Relaxed structures from a DFT study of the aqueous cleavage of the Ti-O bond of TiF3-OTi(OH)3 (a cluster model of TiO2) by HCl; 3 further explicit waters, its parts already together

They can include metastable forms and fragments. Learned potentials proposed many of the starting structures.

The reactants' complex (1 Cl, 3 F, 10 H, 7 O and 2 Ti atoms, singlet), relaxed in B3LYP-D4 in a continuum of water:
23
pbc="F F F"
O -1.285 1.077 1.576
Ti 0.476 1.595 1.308
O 0.801 3.23 1.986
O 1.53 0.354 2.035
O 0.755 1.582 -0.517
Ti 1.558 0.742 -1.849
F 0.481 0.593 -3.308
F 3.076 -0.112 -1.329
F 2.499 2.115 -2.602
Cl 0.989 -2.595 1.318
O -2.018 -1.35 -1.522
O 0.71 -1.154 -1.439
O -1.759 -1.366 1.066
H -1.945 1.597 2.066
H 1.4 3.444 2.721
H 1.432 -0.623 1.876
H -1.624 -0.371 1.315
H -2.424 -2.126 -1.943
H -1.942 -1.388 0.067
H -0.268 -1.235 -1.567
H 0.913 -1.61 -0.584
H -2.492 -0.579 -1.876
H -0.866 -1.821 1.202

The products' complex (1 Cl, 3 F, 10 H, 7 O and 2 Ti atoms, singlet), relaxed in B3LYP-D4 in a continuum of water:
23
pbc="F F F"
O 1.232 -0.658 -1.892
Ti 2.059 0.551 -0.749
O 0.778 1.836 -0.499
O 3.577 1.21 -1.483
O 2.416 -0.255 0.803
Ti -2.498 -0.727 -0.067
F -3.3 -0.865 1.541
F -1.194 -1.965 0.226
F -3.592 -1.886 -0.922
Cl -3.711 1.157 -0.796
O 0.472 -0.518 2.683
O -1.382 -0.385 -1.829
O -1.203 0.651 0.893
H 1.543 -1.571 -2.007
H 0.897 2.799 -0.549
H 4.447 1.237 -1.053
H 0.242 -1.438 2.893
H 0.615 -0.085 3.54
H -0.389 -0.541 -1.855
H -0.574 1.179 0.335
H -1.562 0.409 -2.356
H -0.639 0.24 1.599
H 1.767 -0.374 1.546

An intermediate (1 Cl, 3 F, 10 H, 7 O and 2 Ti atoms, singlet), relaxed in B3LYP-D4 in a continuum of water:
23
pbc="F F F"
O -1.876 -0.636 -1.166
Ti 0.133 -1.113 -1.106
O 0.109 -1.967 0.44
O -0.055 -2.302 -2.455
O 0.399 0.732 -0.944
Ti 0.895 2.127 0.004
F 1.343 3.573 -0.999
F 0.985 1.794 1.815
F -0.798 2.857 0.289
Cl 3.268 1.504 -0.051
O -0.482 -0.422 2.516
O 2.215 -1.091 -1.438
O -2.494 0.744 0.928
H -2.497 -1.372 -1.291
H -0.064 -1.462 1.293
H -0.006 -2.112 -3.407
H -2.195 -0.092 -0.36
H 0.122 0.348 2.481
H -0.485 -0.727 3.436
H 2.712 -0.372 -0.978
H 2.731 -1.91 -1.358
H -2.037 1.591 0.748
H -1.924 0.31 1.602

An intermediate (1 Cl, 3 F, 10 H, 7 O and 2 Ti atoms, singlet), relaxed in B3LYP-D4 in a continuum of water:
23
pbc="F F F"
O -1.544 0.809 1.693
Ti 0.179 0.383 1.96
O 0.64 0.967 3.608
O 0.51 -1.364 1.803
O 1.228 1.308 0.648
Ti 1.173 1.345 -1.46
F -0.336 2.362 -1.312
F 1.133 1.379 -3.272
F 2.368 2.697 -1.303
Cl 2.8 -0.371 -1.445
O 0.261 -2.746 -0.52
O -0.177 -0.214 -1.311
O -2.756 0.145 -0.664
H -2.068 0.551 0.894
H 1.293 0.519 4.172
H 0.399 -1.951 1.012
H 1.052 -3.221 -0.825
H -1.142 -0.061 -1.128
H -0.477 -3.366 -0.631
H 0.029 -1.16 -1.092
H 2.004 1.78 0.998
H -3.325 -0.641 -0.712
H -3.247 0.852 -1.114

A reactant or product on its own (1 Cl, 3 F and 1 Ti atoms, singlet), relaxed in B3LYP-D4 in a continuum of water:
5
pbc="F F F"
F -1.138 -1.371 -0.201
Ti 0.04 -0.091 0.043
F 0.306 0.188 1.756
F 1.553 -0.484 -0.757
Cl -0.761 1.758 -0.841
